Relaxed point defects in Cu4Hf3O8 (R-3m)

Each is one defect in a periodic cell, named by the atoms that it adds and removes. Nearby atoms may have rearranged, and its site needn't be the most stable one. Unless it was free, the lattice is the bulk crystal's, which may come from another functional.

O in place of one Cu atom (Cu23Hf18O49, charge +1), loosely relaxed in r2SCAN:
90
Lattice="3.2439 -9.3642 5.7246 -6.4877 -7.4914 -5.7246 6.4877 -7.4914 -5.7246" pbc="T T T"
O 0.064 -14.95 -9.648
Hf 1.777 -14.155 -8.591
Hf -1.491 -13.898 -8.605
Hf 1.644 -19.576 -8.536
Hf -3.298 -11.196 -8.479
O 0.134 -13.268 -7.552
O 1.754 -10.392 -7.638
O 1.386 -15.884 -7.51
O 3.305 -13.064 -7.518
O -1.943 -10.002 -7.438
Cu 1.589 -10.544 -5.808
Cu 1.607 -21.377 -5.67
Cu 0.086 -18.661 -5.7
Cu 3.08 -18.649 -5.719
Cu 1.595 -15.971 -5.699
Cu -3.233 -12.995 -5.688
Cu 0.119 -13.041 -5.737
Cu 3.238 -13.031 -5.706
Cu -1.641 -10.316 -5.666
Cu 4.839 -10.296 -5.731
Cu 0.063 -7.464 -5.688
O -1.965 -16.052 -3.999
O 1.49 -10.494 -3.971
O -0.09 -18.66 -3.876
O 3.045 -18.54 -3.89
O 4.664 -16.154 -3.875
O 1.798 -15.944 -3.878
O 3.307 -13.176 -3.891
O -3.249 -13.069 -3.871
O 0.01 -12.953 -3.907
O 6.544 -12.891 -3.853
O -5.078 -10.374 -3.908
O -1.379 -10.445 -3.87
O 5.018 -10.436 -3.912
O 0.09 -7.51 -3.867
O 3.372 -7.166 -3.92
O 1.447 -21.452 -3.842
O -3.095 -7.419 -3.653
Hf 1.519 -17.699 -2.887
Hf 1.655 -12.252 -2.893
Hf 0.111 -9.407 -2.877
Hf 6.415 -9.322 -2.89
Hf 4.72 -17.958 -2.838
Hf 3.327 -15.028 -2.807
Hf -1.579 -12.199 -2.829
Hf 4.896 -12.188 -2.844
Hf -1.552 -6.611 -2.766
Hf 1.715 -6.585 -2.839
O -0.278 -16.854 -1.927
O 5.025 -8.209 -1.863
O 6.265 -17.122 -1.763
O 3.164 -16.903 -1.782
O -1.795 -14.017 -1.847
O 1.857 -13.978 -1.783
O 4.741 -13.959 -1.783
O 8.297 -13.889 -1.766
O 3.251 -11.468 -1.837
O -3.184 -11.423 -1.785
O 0.075 -11.288 -1.814
O 6.475 -11.19 -1.797
O 1.589 -8.385 -1.839
O 3.32 -5.569 -1.781
O -1.87 -2.679 -1.821
O 1.674 -2.626 -1.83
O -1.244 -8.394 -1.732
O 0.153 -5.869 -1.736
O -0.387 -16.383 -0.601
Cu -1.167 -14.689 -0.217
Cu 4.742 -8.393 -0.072
Cu 6.422 -16.765 0.017
Cu 4.894 -14.101 0.042
Cu 1.8 -14.037 0.049
Cu 3.051 -11.232 -0.043
Cu 0.12 -11.137 0.004
Cu 1.633 -8.468 0.005
Cu 1.488 -2.824 -0.015
Cu -0.015 -0.05 -0.021
Cu -1.471 -8.534 0.064
Cu 0.171 -5.597 0.058
O -1.251 -14.338 1.637
O -0.082 -11.238 1.817
O 2.971 -11.033 1.773
O 1.583 -14.22 1.857
O 5.069 -14.124 1.869
O 1.67 -8.486 1.852
Hf 4.618 -10.382 2.682
Hf 0.072 -13.172 2.755
Hf 1.434 -10.22 2.947
Hf 3.163 -7.459 2.851
O 3.154 -9.368 3.877

O in place of one Cu atom (Cu23Hf18O49, charge -1), loosely relaxed in r2SCAN:
90
Lattice="3.2439 -9.3642 5.7246 -6.4877 -7.4914 -5.7246 6.4877 -7.4914 -5.7246" pbc="T T T"
O 0.28 -14.766 -9.701
Hf -3.173 -11.292 -8.63
Hf 1.572 -14.009 -8.437
O 1.369 -15.877 -7.609
O -0.164 -13.348 -7.592
O -1.75 -10.24 -7.566
O 3.316 -13.028 -7.491
O 1.809 -10.119 -7.542
Cu 1.651 -21.447 -5.827
Cu 0.18 -18.621 -5.768
Cu 1.506 -16.03 -5.789
Cu -1.497 -15.897 -5.85
Cu -3.035 -13.082 -5.77
Cu -0.165 -13.119 -5.781
Cu -4.678 -10.39 -5.811
Cu 3.214 -18.765 -5.746
Cu 3.419 -13.094 -5.676
Cu -1.64 -10.339 -5.735
Cu 1.707 -10.146 -5.714
Cu 2.997 -7.582 -5.715
Cu -3.184 -7.477 -5.688
Cu 4.548 -10.088 -5.532
O 5.202 -8.478 -4.793
O 1.402 -21.693 -4.053
O -1.743 -16.055 -4.016
O 1.767 -16.071 -3.953
O 0.02 -12.855 -3.962
O -5.055 -10.477 -4.044
O 0.054 -18.737 -3.942
O 3.27 -18.514 -3.932
O 4.652 -15.966 -3.934
O -3.156 -13.105 -3.942
O 3.286 -13.119 -3.859
O 4.924 -10.697 -3.852
O -1.424 -10.384 -3.913
O 1.479 -10.352 -3.906
O 0.021 -7.439 -3.878
O 2.979 -7.279 -3.914
O -3.255 -7.207 -3.876
O 5.078 -21.571 -3.84
O 6.464 -13.02 -3.788
Hf 4.888 -6.747 -3.264
Hf 6.426 -9.284 -3.248
Hf -1.61 -17.793 -2.855
Hf 1.637 -17.828 -2.855
Hf 4.902 -17.743 -2.928
Hf -3.129 -15.015 -2.853
Hf 3.155 -14.994 -2.887
Hf -4.843 -12.173 -2.916
Hf -1.591 -12.158 -2.854
Hf 1.653 -12.143 -2.905
Hf -0.004 -9.316 -2.871
Hf -1.633 -6.515 -2.908
Hf 1.615 -6.503 -2.654
Hf 4.928 -12.263 -2.623
O 5.068 -8.351 -1.978
O 1.722 -13.933 -1.859
O 8.38 -13.941 -1.894
O 6.562 -11.197 -1.865
O 3.35 -5.655 -1.87
O 1.878 -2.723 -1.886
O 0.033 -17.097 -1.789
O 6.455 -17.005 -1.811
O 3.246 -16.859 -1.83
O -1.732 -13.915 -1.788
O -3.233 -11.436 -1.847
O 0.037 -11.215 -1.823
O -1.461 -8.302 -1.845
O 4.587 -14.076 -1.707
O 3.213 -11.52 -1.715
O 1.389 -8.336 -1.728
O -0.082 -5.824 -1.71
O -1.861 -2.629 -1.672
Cu 3.356 -16.83 0.01
Cu 1.574 -13.95 -0.02
Cu 0.102 -11.308 0.011
Cu -1.609 -8.31 -0.018
Cu 4.74 -14.104 0.113
Cu -1.519 -13.916 0.052
Cu 3.187 -11.389 0.107
Cu 1.548 -8.351 0.089
Cu -0.044 -5.805 0.123
O 1.483 -14.072 1.818
O 0.074 -11.179 1.839
O 4.982 -14.147 1.923
O 3.206 -11.066 1.902
O 1.83 -8.519 1.878
Hf 0.025 -13.057 2.865
Hf 1.705 -10.217 3.035
O 3.359 -9.325 3.906

O in place of one Cu atom (Cu23Hf18O49, charge -3), loosely relaxed in r2SCAN:
90
Lattice="3.2439 -9.3642 5.7246 -6.4877 -7.4914 -5.7246 6.4877 -7.4914 -5.7246" pbc="T T T"
O -0.407 -15.261 -9.682
Hf 1.213 -13.889 -9.458
Hf 0.045 -16.854 -8.497
Hf -3.184 -11.325 -8.526
Hf 3.297 -11.232 -8.444
O 1.439 -15.67 -7.761
O -0.04 -13.368 -7.843
O -1.698 -10.225 -7.632
O 3.274 -13.072 -7.549
O 1.82 -10.119 -7.469
Cu 0.1 -13.113 -6.008
Cu 1.713 -15.749 -5.927
Cu 3.43 -18.728 -5.839
Cu 3.201 -13.226 -5.754
Cu -1.508 -10.184 -5.8
Cu 4.713 -15.922 -5.741
Cu 4.824 -10.364 -5.666
Cu -0.064 -7.656 -5.742
Cu 3.049 -7.563 -5.688
Cu 1.712 -10.121 -5.636
Cu -1.675 -15.872 -5.434
O 0.091 -12.791 -4.169
O 1.834 -16.056 -4.072
O -3.408 -7.167 -4.084
O 3.337 -18.532 -4.009
O -1.35 -10.284 -3.972
O 5.057 -21.319 -3.886
O -0.013 -18.869 -3.925
O 4.674 -15.998 -3.904
O 3.244 -13.156 -3.928
O -3.229 -13.118 -3.91
O 6.51 -13.009 -3.895
O -5.08 -10.474 -3.86
O 5.031 -10.491 -3.853
O -0.057 -7.524 -3.891
O 3.03 -7.383 -3.852
O 1.346 -21.846 -3.839
O 1.495 -10.287 -3.816
O -1.787 -15.993 -3.577
Hf 1.64 -17.855 -3.055
Hf -1.617 -12.153 -3.126
Hf 4.918 -17.787 -2.882
Hf 3.18 -15.012 -2.868
Hf 1.623 -12.15 -2.932
Hf 4.902 -12.234 -2.867
Hf -1.821 -6.596 -2.907
Hf 4.728 -6.811 -2.794
Hf 1.468 -6.5 -2.828
Hf 0.01 -9.346 -2.72
Hf -2.99 -15.145 -2.049
O 0.106 -17.158 -1.929
O 3.186 -16.901 -1.87
O 1.726 -13.939 -1.88
O -1.524 -13.721 -1.871
O 3.246 -11.513 -1.85
O -3.163 -11.416 -1.942
O 0.009 -11.265 -1.875
O 6.484 -17.033 -1.795
O 4.624 -14.021 -1.795
O 6.501 -11.353 -1.802
O -1.566 -8.348 -1.84
O -0.189 -5.831 -1.833
O 3.13 -5.703 -1.771
O -1.769 -2.654 -1.753
O 8.406 -13.891 -1.659
O 1.874 -2.801 -1.743
O 5.042 -8.425 -1.558
O 1.334 -8.219 -1.601
Cu 0.096 -16.852 -0.14
O -2.553 -15.398 0.01
Cu 1.477 -13.977 -0.042
Cu 4.881 -14.022 0.026
Cu -1.365 -13.63 -0.016
Cu 6.434 -11.638 -0.004
Cu -0.065 -11.477 -0.012
Cu 3.254 -11.366 -0.034
Cu 3.063 -5.852 0.039
Cu -0.036 -5.687 -0.002
Cu 7.984 -14.042 0.108
Cu 1.635 -2.967 0.055
Cu 1.707 -8.209 0.257
O 1.403 -14.151 1.798
O 0.048 -11.197 1.836
O 3.255 -11.059 1.757
O 5.001 -14.128 1.862
O 1.975 -8.412 2.098
Hf 1.685 -4.776 2.832
Hf 4.821 -10.406 2.909
Hf 1.68 -10.226 2.886
O 3.29 -9.725 4.031

O in place of one Cu atom (Cu23Hf18O49, charge -2, atomic moments summing to 1 μB), loosely relaxed in r2SCAN:
90
Lattice="3.2439 -9.3642 5.7246 -6.4877 -7.4914 -5.7246 6.4877 -7.4914 -5.7246" pbc="T T T"
O -0.34 -15.217 -9.697
Hf 1.278 -13.931 -9.304
Hf 0.052 -16.854 -8.524
Hf -3.187 -11.313 -8.51
Hf 3.291 -11.238 -8.41
O 1.458 -15.634 -7.792
O -0.034 -13.354 -7.795
O 3.196 -13.123 -7.591
O -1.706 -10.198 -7.628
O 1.806 -10.135 -7.465
Cu 0.088 -13.106 -5.965
Cu 3.383 -18.704 -5.85
Cu 1.721 -15.735 -5.947
Cu 3.154 -13.252 -5.778
Cu -1.523 -10.198 -5.795
Cu 4.731 -15.912 -5.737
Cu 4.823 -10.368 -5.666
Cu -0.066 -7.653 -5.747
Cu 3.047 -7.58 -5.69
Cu 1.684 -10.144 -5.631
Cu -1.669 -15.889 -5.486
O 1.843 -16.043 -4.091
O 0.084 -12.812 -4.129
O -3.36 -7.195 -4.089
O 3.326 -18.527 -4.022
O -1.359 -10.302 -3.966
O 5.061 -21.333 -3.891
O -0.028 -18.861 -3.924
O 4.688 -16.008 -3.901
O -3.218 -13.226 -3.856
O 3.238 -13.148 -3.942
O 6.495 -13.002 -3.904
O -5.057 -10.48 -3.856
O 5.046 -10.473 -3.856
O -0.05 -7.526 -3.894
O 3.046 -7.377 -3.853
O 1.354 -21.822 -3.831
O 1.483 -10.308 -3.808
O -1.796 -15.992 -3.635
Hf 1.623 -17.837 -3.065
Hf -1.622 -12.158 -3.118
Hf 4.897 -17.795 -2.873
Hf 3.196 -15.009 -2.88
Hf 1.628 -12.162 -2.921
Hf 4.895 -12.22 -2.859
Hf -1.802 -6.603 -2.912
Hf 4.747 -6.791 -2.823
Hf 1.482 -6.503 -2.817
Hf 0.007 -9.342 -2.734
Hf -3.03 -15.119 -2.188
O 0.091 -17.129 -1.945
O 3.181 -16.899 -1.877
O 1.74 -13.947 -1.862
O -3.17 -11.428 -1.945
O 6.473 -17.053 -1.8
O 4.628 -14.01 -1.797
O -1.54 -13.726 -1.84
O 3.244 -11.505 -1.84
O -0.011 -11.278 -1.849
O 6.507 -11.345 -1.807
O -1.56 -8.347 -1.836
O -0.184 -5.824 -1.837
O 3.151 -5.703 -1.757
O -1.77 -2.655 -1.752
O 8.374 -13.89 -1.658
O 1.866 -2.778 -1.738
O 5.062 -8.424 -1.601
O 1.334 -8.234 -1.607
Cu 0.102 -16.861 -0.149
O -2.464 -15.34 0.016
Cu 1.507 -14.004 -0.028
Cu 4.895 -14.017 0.028
Cu -1.447 -13.712 0.001
Cu 6.414 -11.617 -0.006
Cu -0.052 -11.417 -0.006
Cu 3.271 -11.338 -0.023
Cu -0.047 -5.674 -0.009
Cu 7.978 -14.038 0.112
Cu 3.132 -5.875 0.063
Cu 1.669 -2.96 0.064
Cu 1.7 -8.227 0.242
O 1.385 -14.138 1.803
O 0.029 -11.231 1.826
O 3.243 -11.049 1.772
O 5.013 -14.133 1.869
O 1.96 -8.408 2.084
Hf 1.668 -4.795 2.821
Hf 4.82 -10.392 2.918
Hf 1.67 -10.234 2.893
O 3.274 -9.655 4.021

O in place of one Hf atom (Cu24Hf17O49, charge -2, atomic moments summing to 1.9 μB), loosely relaxed in r2SCAN:
90
Lattice="3.2439 -9.3642 5.7246 -6.4877 -7.4914 -5.7246 6.4877 -7.4914 -5.7246" pbc="T T T"
O 0.046 -14.932 -9.709
Hf 1.755 -14.058 -8.763
Hf -1.49 -13.989 -8.555
Hf -3.187 -11.172 -8.515
Hf 3.307 -11.21 -8.492
O 1.642 -15.847 -7.81
O 0.207 -13.313 -7.61
O 3.297 -13.178 -7.565
O 1.783 -10.283 -7.575
O -1.877 -10.061 -7.454
Cu 1.522 -16.083 -6.036
Cu 0.032 -13.058 -5.806
Cu 1.575 -10.382 -5.766
Cu 1.594 -21.41 -5.665
Cu 0.078 -18.836 -5.732
Cu 3.044 -18.64 -5.717
Cu -3.211 -13.145 -5.675
Cu 3.233 -13.104 -5.748
Cu -1.643 -10.159 -5.654
Cu 4.889 -10.21 -5.717
Cu 3.28 -7.6 -5.66
Cu 0.126 -7.711 -5.65
O 1.041 -16.29 -4.326
O 5.081 -16.383 -4.114
O 5.221 -21.618 -3.983
O -1.9 -16.053 -3.977
O 3.271 -13.02 -3.965
O -0.136 -12.907 -3.998
O -5.002 -10.495 -3.964
O 1.408 -10.475 -3.957
O -3.035 -7.221 -4.006
O -0.055 -18.78 -3.903
O 3.031 -18.383 -3.922
O -3.281 -13.108 -3.865
O 6.493 -12.912 -3.886
O -1.471 -10.362 -3.859
O 5.059 -10.365 -3.919
O 0.152 -7.476 -3.858
O 3.388 -7.283 -3.857
O 1.514 -21.572 -3.838
O 1.814 -15.544 -3.369
Hf 1.614 -12.411 -2.981
Hf 6.538 -9.387 -2.991
Hf 4.782 -12.227 -2.881
Hf 0.093 -9.433 -2.869
Hf 4.743 -17.766 -2.845
Hf -3.223 -14.981 -2.842
Hf 8.04 -12.208 -2.786
Hf -1.643 -12.129 -2.839
Hf 1.759 -6.618 -2.778
Hf -1.485 -6.535 -2.841
Hf 1.56 -17.562 -2.736
O -0.237 -17.034 -1.854
O 3.126 -11.443 -1.892
O -1.385 -8.318 -1.878
O 1.717 -2.723 -1.866
O 6.426 -17.113 -1.752
O 8.324 -13.969 -1.754
O -1.779 -13.945 -1.846
O -3.275 -11.441 -1.784
O -0.042 -11.229 -1.831
O 6.546 -11.103 -1.829
O 1.536 -8.411 -1.791
O 5.211 -8.282 -1.826
O 0.136 -5.88 -1.75
O 3.379 -5.629 -1.758
O -1.757 -2.612 -1.797
O 3.238 -17.106 -1.692
O 1.409 -13.654 -1.539
O 5.109 -13.479 -1.492
Cu -0.063 -16.784 -0.068
Cu -1.4 -14.111 -0.073
Cu 3.046 -11.311 -0.089
Cu -1.344 -8.549 -0.096
Cu 1.565 -2.852 -0.052
Cu 0.099 -11.292 -0.005
Cu 1.576 -8.453 0.033
Cu 4.848 -8.389 -0.045
Cu 0.088 -5.652 0.049
Cu 5.182 -13.86 0.205
Cu 1.525 -13.789 0.192
O 3.102 -11.027 1.721
O 0.02 -11.328 1.824
O 1.751 -8.439 1.849
O 5.109 -14.208 1.967
O 1.62 -14.085 1.977
Hf 4.77 -10.377 2.732
Hf 1.488 -10.222 2.808
O 3.2 -9.398 3.847
Cu 3.271 -9.445 5.658

O in place of one Hf atom (Cu24Hf17O49, charge -4), loosely relaxed in r2SCAN:
90
Lattice="3.2439 -9.3642 5.7246 -6.4877 -7.4914 -5.7246 6.4877 -7.4914 -5.7246" pbc="T T T"
O 0.023 -14.921 -9.7
Hf 1.714 -14.021 -8.755
Hf 0.06 -16.85 -8.641
Hf -3.26 -11.209 -8.565
Hf -1.52 -13.986 -8.549
O 1.605 -15.764 -7.759
O 0.161 -13.276 -7.609
O 3.294 -13.174 -7.594
O 1.875 -10.255 -7.552
O -1.88 -10.206 -7.511
Cu 1.467 -16.117 -5.99
Cu -0.062 -13.129 -5.79
Cu 3.326 -12.939 -5.802
Cu 1.665 -10.359 -5.764
Cu 3.176 -18.84 -5.661
Cu 0.171 -18.694 -5.716
Cu -1.391 -15.808 -5.689
Cu -3.142 -13.089 -5.694
Cu -1.701 -10.262 -5.707
Cu 4.908 -10.205 -5.693
Cu 0.074 -7.591 -5.744
Cu 3.318 -7.563 -5.675
O 1.352 -16.481 -4.28
O 5.145 -16.423 -4.152
O 5.215 -21.574 -3.959
O -0.174 -12.924 -3.983
O 3.313 -12.851 -4.038
O 1.404 -10.526 -3.987
O -3.086 -7.22 -3.99
O 1.456 -21.615 -3.879
O -0.096 -18.821 -3.905
O -1.82 -16.015 -3.92
O -3.288 -13.088 -3.886
O 6.478 -12.852 -3.91
O -4.99 -10.444 -3.924
O -1.512 -10.41 -3.903
O 5.068 -10.304 -3.88
O 0.111 -7.494 -3.927
O 3.378 -7.317 -3.86
O 3.206 -18.61 -3.846
Hf 1.611 -12.441 -2.962
Hf 0.062 -9.457 -2.961
Hf 1.628 -17.667 -2.843
Hf 4.795 -17.744 -2.849
Hf 4.775 -12.202 -2.837
Hf 8.032 -12.198 -2.791
Hf -1.653 -12.145 -2.804
Hf 1.729 -6.663 -2.818
Hf -1.51 -6.569 -2.841
Hf -3.133 -3.712 -2.774
O 1.958 -14.345 -2.364
O -0.045 -11.219 -1.858
O 1.5 -8.464 -1.862
O -1.406 -8.37 -1.941
O -0.105 -17.078 -1.828
O 6.505 -17.091 -1.762
O 3.235 -16.996 -1.804
O 8.284 -13.982 -1.812
O -1.865 -13.942 -1.817
O -3.293 -11.454 -1.769
O 3.064 -11.542 -1.817
O 6.541 -11.11 -1.821
O 5.194 -8.255 -1.795
O 0.123 -5.948 -1.753
O 3.322 -5.66 -1.78
O 1.722 -2.716 -1.831
O -1.71 -2.613 -1.787
O 0.937 -13.704 -1.471
O 5.134 -13.527 -1.541
Cu -1.307 -8.626 -0.154
Cu 0.001 -16.892 -0.037
Cu -1.553 -13.97 -0.025
Cu 8.036 -13.95 0.012
Cu 3.016 -11.294 -0.015
Cu 0.091 -11.198 -0.02
Cu 1.505 -8.576 -0.027
Cu 0.015 -5.658 0.033
Cu 1.613 -2.801 -0.011
Cu 5.127 -13.926 0.167
Cu 1.487 -13.778 0.244
O 0.075 -11.334 1.819
O 3.191 -11.013 1.78
O 1.789 -8.473 1.786
O 5.04 -14.255 1.942
O 1.676 -14.099 2.007
Hf 4.838 -10.327 2.793
Hf 1.54 -10.24 2.79
Hf 3.241 -7.481 2.836
O 3.216 -9.357 3.855
Cu 3.198 -9.437 5.668

O in place of one Hf atom (Cu24Hf17O49, charge -6), loosely relaxed in r2SCAN:
90
Lattice="3.2439 -9.3642 5.7246 -6.4877 -7.4914 -5.7246 6.4877 -7.4914 -5.7246" pbc="T T T"
O -0.225 -15.125 -9.704
Hf 1.572 -13.931 -9.066
Hf 0.092 -16.899 -8.655
Hf -3.141 -11.236 -8.535
Hf 3.34 -11.206 -8.439
O 1.636 -15.713 -7.968
O 0.105 -13.336 -7.714
O 3.198 -13.177 -7.603
O 1.837 -10.244 -7.483
O -1.816 -10.132 -7.527
Cu 1.601 -16.078 -6.203
Cu 0.095 -12.999 -5.908
Cu 3.213 -18.605 -5.781
Cu 3.134 -13.081 -5.788
Cu 4.879 -10.288 -5.725
Cu -1.57 -10.184 -5.731
Cu 1.672 -10.241 -5.669
Cu 0.113 -7.715 -5.652
Cu 2.038 -21.673 -5.569
Cu -1.61 -16.001 -5.62
Cu 3.111 -7.667 -5.611
O 1.051 -16.42 -4.52
O 5.215 -16.379 -4.054
O -0.026 -12.795 -4.093
O -3.111 -7.151 -4.089
O 5.244 -21.397 -3.957
O 3.147 -18.449 -3.959
O 3.254 -12.97 -4.001
O -0.069 -18.866 -3.919
O 6.554 -12.957 -3.891
O -4.978 -10.514 -3.938
O 5.131 -10.4 -3.937
O 1.443 -10.318 -3.862
O -1.408 -10.248 -3.921
O 1.468 -21.734 -3.804
O -1.858 -16.041 -3.809
O -3.254 -13.156 -3.846
O 0.067 -7.475 -3.841
O 3.213 -7.367 -3.799
O 1.932 -15.695 -3.528
Hf -1.637 -12.098 -3.006
Hf 1.584 -17.586 -2.889
Hf 1.656 -12.301 -2.926
Hf 4.817 -12.27 -2.915
Hf -1.648 -6.564 -2.857
Hf 4.769 -17.765 -2.825
Hf 8.101 -12.252 -2.78
Hf 0.063 -9.386 -2.756
Hf 4.878 -6.687 -2.794
Hf 1.62 -6.546 -2.761
Hf -3.065 -15.029 -2.493
O -0.165 -17.111 -1.919
O -1.622 -13.726 -1.875
O -3.221 -11.378 -1.87
O 3.241 -11.362 -1.94
O -0.072 -11.215 -1.838
O 6.556 -11.193 -1.829
O -1.489 -8.317 -1.848
O -0.01 -5.849 -1.757
O 1.76 -2.796 -1.832
O -1.717 -2.575 -1.792
O 3.213 -17.141 -1.708
O 6.448 -17.109 -1.709
O 8.385 -13.911 -1.677
O 5.185 -8.391 -1.696
O 1.442 -8.302 -1.663
O 3.28 -5.671 -1.732
O 5.047 -13.576 -1.562
O 1.494 -13.55 -1.532
Cu -0.292 -16.596 -0.162
Cu -1.741 -14.369 -0.051
Cu 3.182 -11.211 -0.12
Cu -1.396 -8.618 -0.062
Cu -2.908 -16.341 -0.037
Cu 6.323 -11.408 -0.022
Cu 0.004 -11.322 0.006
Cu 0.12 -5.658 0.038
Cu 1.63 -2.971 -0.027
Cu 3.08 -5.747 0.075
Cu 5.017 -13.865 0.168
Cu 1.595 -13.779 0.214
Cu 1.589 -8.256 0.176
O 3.104 -11.008 1.692
O 0.036 -11.325 1.846
O 5.06 -14.186 1.952
O 1.617 -14.095 2.005
O 1.869 -8.346 1.995
Hf 4.747 -10.445 2.779
Hf 1.502 -10.17 2.802
O 3.187 -9.597 3.905

O in place of one Hf atom (Cu24Hf17O49, charge -3, atomic moments summing to 1 μB), loosely relaxed in r2SCAN:
90
Lattice="3.2439 -9.3642 5.7246 -6.4877 -7.4914 -5.7246 6.4877 -7.4914 -5.7246" pbc="T T T"
O 0.036 -14.923 -9.701
Hf 0.042 -16.856 -8.675
Hf 1.736 -14.04 -8.748
Hf -1.505 -13.982 -8.545
O 1.598 -15.796 -7.756
O 0.185 -13.29 -7.605
O 3.313 -13.184 -7.593
O 1.863 -10.264 -7.565
O -1.87 -10.161 -7.503
Cu 1.503 -16.114 -5.977
Cu -0.061 -13.132 -5.791
Cu 3.329 -12.956 -5.8
Cu 1.652 -10.383 -5.776
Cu 3.107 -18.784 -5.652
Cu 0.102 -18.724 -5.725
Cu -1.448 -15.797 -5.702
Cu -3.181 -13.086 -5.687
Cu -1.695 -10.209 -5.697
Cu 4.865 -10.239 -5.687
Cu 0.092 -7.613 -5.729
Cu 3.325 -7.563 -5.672
O 1.423 -16.399 -4.261
O 5.158 -16.44 -4.154
O 5.23 -21.596 -3.966
O -0.21 -12.923 -3.986
O 3.292 -12.879 -4.037
O 1.402 -10.546 -3.992
O -3.066 -7.233 -3.992
O 1.48 -21.602 -3.871
O -0.072 -18.786 -3.906
O -1.818 -16.013 -3.924
O -3.304 -13.079 -3.878
O 6.452 -12.869 -3.903
O -5.011 -10.47 -3.931
O -1.502 -10.38 -3.895
O 5.03 -10.324 -3.873
O 0.137 -7.497 -3.915
O 3.393 -7.304 -3.859
O 3.176 -18.582 -3.847
Hf 1.579 -12.441 -3.027
Hf -3.235 -14.965 -2.886
Hf 0.083 -9.452 -2.935
Hf -1.49 -6.567 -2.85
Hf 0.016 -20.55 -2.838
Hf 4.797 -17.752 -2.846
Hf 1.632 -17.623 -2.816
Hf 4.755 -12.213 -2.84
Hf 8.006 -12.218 -2.785
Hf -1.687 -12.109 -2.809
Hf 1.75 -6.645 -2.81
Hf -3.132 -3.723 -2.767
O 1.862 -14.43 -2.411
O -0.046 -11.233 -1.856
O 1.534 -8.462 -1.857
O -1.381 -8.361 -1.932
O 6.502 -17.101 -1.759
O -0.113 -17.043 -1.837
O 3.252 -16.989 -1.788
O 8.285 -13.991 -1.799
O -1.857 -13.913 -1.817
O 3.012 -11.599 -1.817
O -3.323 -11.442 -1.759
O 6.518 -11.108 -1.826
O 5.2 -8.259 -1.798
O 0.134 -5.94 -1.753
O 3.346 -5.64 -1.774
O 1.739 -2.708 -1.833
O -1.713 -2.621 -1.783
O 0.98 -13.726 -1.496
O 5.109 -13.53 -1.53
Cu -1.278 -8.62 -0.148
Cu 0.02 -16.86 -0.046
Cu -1.568 -13.971 -0.023
Cu 8.044 -13.954 0.022
Cu 3 -11.344 -0.019
Cu 0.085 -11.198 -0.018
Cu 1.567 -8.556 -0.026
Cu 0.021 -5.654 0.034
Cu 1.611 -2.826 -0.016
Cu 5.129 -13.93 0.173
Cu 1.523 -13.781 0.215
O 0.087 -11.347 1.817
O 3.191 -11.016 1.768
O 1.802 -8.476 1.789
O 5.066 -14.24 1.95
O 1.678 -14.098 1.984
Hf 4.833 -10.331 2.794
Hf 1.543 -10.24 2.8
O 3.221 -9.357 3.855
Cu 3.195 -9.41 5.667

O in place of one Hf atom (Cu24Hf17O49, charge -5, atomic moments summing to 0.8 μB), loosely relaxed in r2SCAN:
90
Lattice="3.2439 -9.3642 5.7246 -6.4877 -7.4914 -5.7246 6.4877 -7.4914 -5.7246" pbc="T T T"
O -0.15 -15.066 -9.739
Hf 1.606 -14 -8.989
Hf 0.084 -16.908 -8.701
Hf -1.58 -14.154 -8.521
Hf -3.137 -11.22 -8.522
Hf 3.306 -11.204 -8.44
O 1.644 -15.767 -7.945
O 0.129 -13.355 -7.681
O 3.189 -13.189 -7.599
O 1.809 -10.244 -7.489
O -1.824 -10.106 -7.51
Cu 1.554 -16.089 -6.177
Cu 0.097 -12.989 -5.884
Cu 3.219 -18.627 -5.755
Cu 3.147 -13.083 -5.778
Cu 1.616 -10.266 -5.677
Cu 4.874 -10.32 -5.737
Cu -1.588 -10.19 -5.712
Cu 0.108 -7.706 -5.652
Cu 1.822 -21.625 -5.598
Cu 3.141 -7.608 -5.613
O 1.009 -16.398 -4.487
O 5.223 -16.381 -4.051
O -0.045 -12.805 -4.071
O -3.087 -7.18 -4.064
O 5.188 -21.463 -3.951
O 3.252 -12.983 -3.988
O 5.123 -10.413 -3.951
O -0.073 -18.848 -3.911
O 3.132 -18.428 -3.943
O -1.87 -16.071 -3.868
O 6.553 -12.958 -3.891
O -4.969 -10.537 -3.942
O -1.436 -10.281 -3.902
O 1.423 -10.341 -3.865
O 1.499 -21.705 -3.801
O -3.265 -13.166 -3.846
O 0.07 -7.474 -3.842
O 3.253 -7.35 -3.802
O 1.911 -15.669 -3.522
Hf -1.638 -12.107 -2.976
Hf 1.58 -17.561 -2.877
Hf 1.653 -12.314 -2.924
Hf 4.81 -12.282 -2.903
Hf 4.758 -17.746 -2.814
Hf 8.083 -12.26 -2.765
Hf 0.054 -9.39 -2.764
Hf 1.644 -6.554 -2.78
Hf -1.613 -6.55 -2.839
Hf -3.111 -15.043 -2.624
O -0.185 -17.089 -1.899
O -1.649 -13.823 -1.896
O 3.235 -11.387 -1.909
O -3.227 -11.424 -1.837
O -0.089 -11.22 -1.832
O 6.554 -11.174 -1.835
O 5.195 -8.395 -1.754
O -1.476 -8.309 -1.841
O 0.021 -5.836 -1.764
O 1.755 -2.794 -1.834
O -1.735 -2.597 -1.8
O 3.207 -17.105 -1.705
O 6.453 -17.11 -1.702
O 8.377 -13.956 -1.687
O 1.456 -8.312 -1.697
O 3.308 -5.665 -1.741
O 5.096 -13.591 -1.567
O 1.432 -13.563 -1.536
Cu -0.208 -16.66 -0.129
Cu -2.821 -16.232 -0.052
Cu -1.5 -14.16 -0.073
Cu 3.187 -11.17 -0.093
Cu -1.365 -8.615 -0.057
Cu 6.345 -11.358 -0.019
Cu -0.032 -11.348 0.008
Cu 4.898 -8.526 0.05
Cu 0.113 -5.65 0.036
Cu 1.639 -2.988 -0.031
Cu 1.568 -8.279 0.138
Cu 3.119 -5.674 0.068
Cu 5.11 -13.899 0.159
Cu 1.492 -13.795 0.205
O 3.096 -11.013 1.728
O 5.093 -14.188 1.946
O 0.018 -11.333 1.85
O 1.838 -8.375 1.95
O 1.575 -14.092 1.997
Hf 4.754 -10.446 2.78
Hf 1.488 -10.189 2.813
O 3.193 -9.511 3.918
